Relaxed structures: 4H SiC(10-10) on P63mc AlN(10-10)

1 cell of SiC(10-10) on 2 of AlN(10-10), with [1-210] along [1-210]; the film is strained by +0.9% and −1.2% in the plane and +0.1% along its normal. The learned potential PET-MAD placed the film on the substrate, for up to three pairs of terminations. DFT then relaxed up to 6 Å on each side of the interface, with the rest of the substrate held and the rest of the film rigid, and the same atoms of each slab alone.

The interface (28 Al, 28 C, 28 N and 28 Si atoms), relaxed in r2SCAN+rVV10:
112
Lattice="3.1016 0 0 0 9.9436 0 0 0 50.4" pbc="T T F"
N 3.1 3.088 7.017
N 3.1 8.06 7.017
Al 3.099 4.838 7.213
Al 3.099 9.81 7.213
N 1.548 0.605 7.846
Al 1.55 2.504 7.783
N 1.548 5.576 7.846
Al 1.55 7.476 7.783
N 1.55 3.065 9.656
Al 1.55 4.949 9.692
N 1.55 8.037 9.656
Al 1.55 9.921 9.692
N 3.1 0.586 10.543
Al 3.1 2.49 10.539
N 3.1 5.558 10.543
Al 3.1 7.461 10.539
N 0 3.066 12.337
Al 0 4.963 12.337
N 0 8.038 12.337
Al 0 9.935 12.337
N 1.551 0.58 13.232
Al 1.551 2.478 13.232
N 1.551 5.552 13.232
Al 1.551 7.449 13.232
N 1.551 3.066 15.023
Al 1.551 4.963 15.023
N 1.551 8.038 15.023
Al 1.551 9.935 15.023
N 0 0.58 15.918
Al 0 2.478 15.918
N 0 5.552 15.918
Al 0 7.449 15.918
N 0 3.066 17.709
Al 0 4.963 17.709
N 0 8.038 17.709
Al 0 9.935 17.709
N 1.551 0.58 18.604
Al 1.551 2.478 18.604
N 1.551 5.552 18.604
Al 1.551 7.449 18.604
N 1.551 3.071 20.394
Al 1.551 4.979 20.404
N 1.551 8.05 20.392
Al 1.551 9.938 20.402
N 0 0.603 21.317
Al 0 2.499 21.276
N 0 5.556 21.278
Al 0 7.449 21.292
Al 0 0.002 23.095
N 0 3.079 23.076
Al 0 5.001 23.127
N 0 8.083 23.067
N 1.551 5.571 23.884
Al 1.551 7.404 23.95
Al 1.551 2.566 23.963
N 1.551 0.644 24.056
Si 1.551 0.032 25.733
C 1.55 8.141 25.797
C 0 0.679 26.601
Si 3.101 2.555 26.627
Si 3.101 7.527 26.599
C 3.101 5.68 26.792
C 1.55 3.142 27.535
Si 1.55 4.99 27.465
Si 3.101 0.049 28.394
C 3.101 8.111 28.427
C 1.55 0.658 29.288
Si 1.551 2.526 29.302
C 1.55 5.63 29.3
Si 1.55 7.504 29.287
C 0 3.134 30.181
Si 3.101 5.008 30.17
Si 1.55 0.037 31.072
C 1.55 8.101 31.075
C 0 0.651 31.955
Si 0 2.526 31.952
C 0 5.623 31.955
Si 3.101 7.497 31.959
C 1.552 3.129 32.836
Si 1.551 5.009 32.84
Si 3.101 0.037 33.735
C 3.101 8.101 33.738
C 1.551 0.651 34.619
Si 1.551 2.526 34.616
C 1.551 5.623 34.619
Si 1.55 7.497 34.622
C 0.001 3.129 35.5
Si 0 5.009 35.503
Si 1.55 0.037 36.398
C 1.55 8.101 36.402
C 0 0.651 37.282
Si 0 2.526 37.279
C 0 5.623 37.282
Si 3.101 7.497 37.286
C 1.552 3.129 38.163
Si 1.551 5.009 38.166
Si 3.101 0.067 39.068
C 3.101 8.111 39.06
C 1.55 0.655 39.922
Si 1.55 7.511 39.903
Si 1.55 2.528 39.964
C 1.55 5.643 39.975
C 0 3.132 40.836
Si 3.101 4.966 40.806
C 1.549 8.138 41.69
Si 1.549 0.104 41.773
C 3.1 0.649 42.519
Si 3.099 7.575 42.465
C 0.001 5.755 42.747
Si 3.1 2.437 42.757
Si 1.551 4.904 43.295
C 1.55 3.197 43.363

The strained slab of 4H SiC(10-10) alone (28 C and 28 Si atoms), relaxed in r2SCAN+rVV10:
56
Lattice="3.1016 0 0 0 9.9436 0 0 0 30.72" pbc="T T F"
C 1.551 8.235 6.602
Si 1.551 0.008 6.657
C 0 0.863 7.22
Si 0 7.474 7.232
C 0.001 5.635 7.418
Si 0 2.705 7.5
Si 1.551 5.115 8.213
C 1.551 3.233 8.294
Si 0 0.065 9.134
C 0.001 8.151 9.119
C 1.551 0.717 10
C 1.551 5.68 10.045
Si 1.552 7.55 10.011
Si 1.551 2.584 10.068
C 0 3.192 10.92
Si 0 5.087 10.908
Si 1.55 0.091 11.81
C 1.55 8.154 11.813
C 0 0.705 12.694
Si 0 2.579 12.69
C 0 5.676 12.693
Si 3.101 7.551 12.697
C 1.552 3.182 13.574
Si 1.551 5.062 13.578
Si 3.101 0.091 14.473
C 3.101 8.154 14.476
C 1.551 0.705 15.357
Si 1.551 2.579 15.354
C 1.551 5.676 15.357
Si 1.55 7.551 15.36
C 0.001 3.182 16.238
Si 0 5.062 16.241
Si 1.55 0.091 17.137
C 1.55 8.154 17.14
C 0 0.705 18.02
Si 0 2.579 18.017
C 0 5.676 18.02
Si 3.101 7.551 18.024
C 1.552 3.182 18.901
Si 1.551 5.062 18.904
Si 3.101 0.121 19.806
C 3.101 8.164 19.798
Si 1.55 7.565 20.641
C 1.55 0.708 20.661
Si 1.55 2.581 20.702
C 1.551 5.697 20.713
Si 0 5.02 21.544
C 0 3.185 21.574
C 1.549 8.192 22.428
Si 1.55 0.157 22.511
Si 3.099 7.629 23.203
C 3.101 0.703 23.257
Si 3.1 2.49 23.495
C 0.001 5.809 23.485
Si 1.551 4.958 24.033
C 1.551 3.251 24.102
